Relaxed point defects in SrV2O6 (C2/m)

Each is one defect in a periodic cell, named by the atoms that it adds and removes. Nearby atoms may have rearranged, and its site needn't be the most stable one. Unless it was free, the lattice is the bulk crystal's, which may come from another functional.

One Sr vacancy (O78Sr12V26, charge -2), relaxed in r2SCAN:
116
Lattice="3.5532 -9.2611 7.1099 -10.5363 -7.4089 -0.0594 1.715 -11.1133 -7.0802" pbc="T T T"
O -7.12 -16.723 -6.091
O -2.244 -14.852 -6.104
O -5.06 -12.976 -5.214
O 0.26 -14.773 -5.085
O 0.266 -11.091 -5.046
O -4.745 -16.682 -4.892
V -6.632 -13.063 -4.752
V -1.328 -14.812 -4.687
V -1.3 -11.081 -4.682
V -6.327 -20.392 -4.621
V -6.367 -16.743 -4.62
O -1.571 -16.665 -4.229
O -6.742 -14.88 -4.19
O -1.632 -12.958 -4.246
O -1.616 -9.214 -4.232
O -6.613 -18.569 -4.12
O -1.987 -18.525 -2.85
O 3.174 -16.676 -2.92
O -7.209 -13.007 -2.866
O -7.116 -16.718 -2.752
O -1.913 -14.814 -2.803
O -1.853 -11.081 -2.77
O -1.85 -7.339 -2.787
O -7.029 -20.43 -2.714
V -7.505 -11.165 -2.452
V -2.208 -20.38 -2.396
V -2.219 -16.673 -2.374
V -7.444 -14.883 -2.378
V -2.211 -12.935 -2.387
V -2.169 -9.198 -2.362
V -7.393 -18.592 -2.333
V 3.103 -14.871 -2.314
O 1.153 -18.462 -2.214
O -3.817 -12.921 -2.066
O -3.783 -20.39 -1.951
O -3.805 -16.648 -1.966
O 1.523 -11.213 -2.025
O -9.09 -11.134 -2.05
O -3.763 -9.198 -1.986
O 1.483 -7.474 -2.008
O 1.507 -14.767 -1.938
O -6.529 -22.49 -0.967
O -1.264 -20.391 -1.001
O 3.53 -18.504 -1.023
O -1.311 -16.705 -0.953
O -6.575 -11.14 -1.041
O -6.603 -7.424 -1.031
O -1.218 -5.316 -1.023
O -6.588 -14.807 -0.925
O -1.359 -12.969 -0.928
O -1.27 -9.172 -0.936
O -6.604 -18.577 -0.841
Sr 0.018 -11.082 -0.069
Sr -5.267 -24.546 -0.024
Sr 0.105 -22.222 -0.013
Sr -5.303 -20.561 -0.012
Sr 0.082 -18.535 0.001
Sr -5.286 -16.703 0.037
Sr -0.022 -14.827 -0.009
Sr -5.247 -12.959 -0.025
Sr -5.351 -9.25 -0.032
Sr 0.033 -7.224 -0.022
Sr -5.374 -5.562 -0.019
Sr 0 -3.239 -0.007
O 1.337 -9.208 0.806
O -3.999 -18.613 0.905
O -3.911 -14.816 0.897
O 1.32 -12.979 0.892
O -3.958 -11.08 0.922
O 1.264 -5.296 0.93
O -4.05 -22.467 0.991
O 1.334 -20.36 1
O 1.306 -16.646 1.01
O -8.793 -9.28 0.986
O -4.004 -7.394 0.968
O -6.773 -13.017 1.905
O -1.464 -11.136 1.933
O -1.485 -7.395 1.919
O -6.751 -20.311 1.976
O -1.506 -18.586 1.954
O 3.821 -16.65 2.017
O -6.792 -16.573 1.993
O -1.453 -14.864 2.033
O -6.42 -9.322 2.183
V -3.1 -18.586 2.331
V -8.371 -12.915 2.278
V 2.176 -12.903 2.345
V -3.05 -11.111 2.342
V 2.124 -9.193 2.298
V 2.236 -16.62 2.421
V -3.058 -14.849 2.355
V -3.061 -7.404 2.364
O -3.416 -16.704 2.739
O 1.846 -11.067 2.716
O 1.761 -7.355 2.678
O -3.417 -20.445 2.756
O 1.941 -14.779 2.834
O -3.354 -12.97 2.771
O -3.282 -9.259 2.818
O -8.444 -11.109 2.883
O 1.344 -9.216 4.085
O -3.653 -18.571 4.201
O -3.636 -14.826 4.214
O 1.474 -12.905 4.156
O -3.698 -11.119 4.197
V 1.1 -11.042 4.586
V 1.06 -7.393 4.586
V -3.968 -16.704 4.65
V 1.364 -14.722 4.72
V -3.94 -12.972 4.656
O -0.522 -11.103 4.86
O -5.534 -16.694 5.015
O -5.529 -13.011 5.053
O -0.208 -14.808 5.182
O -3.024 -12.932 6.072
O 1.855 -11.062 6.056
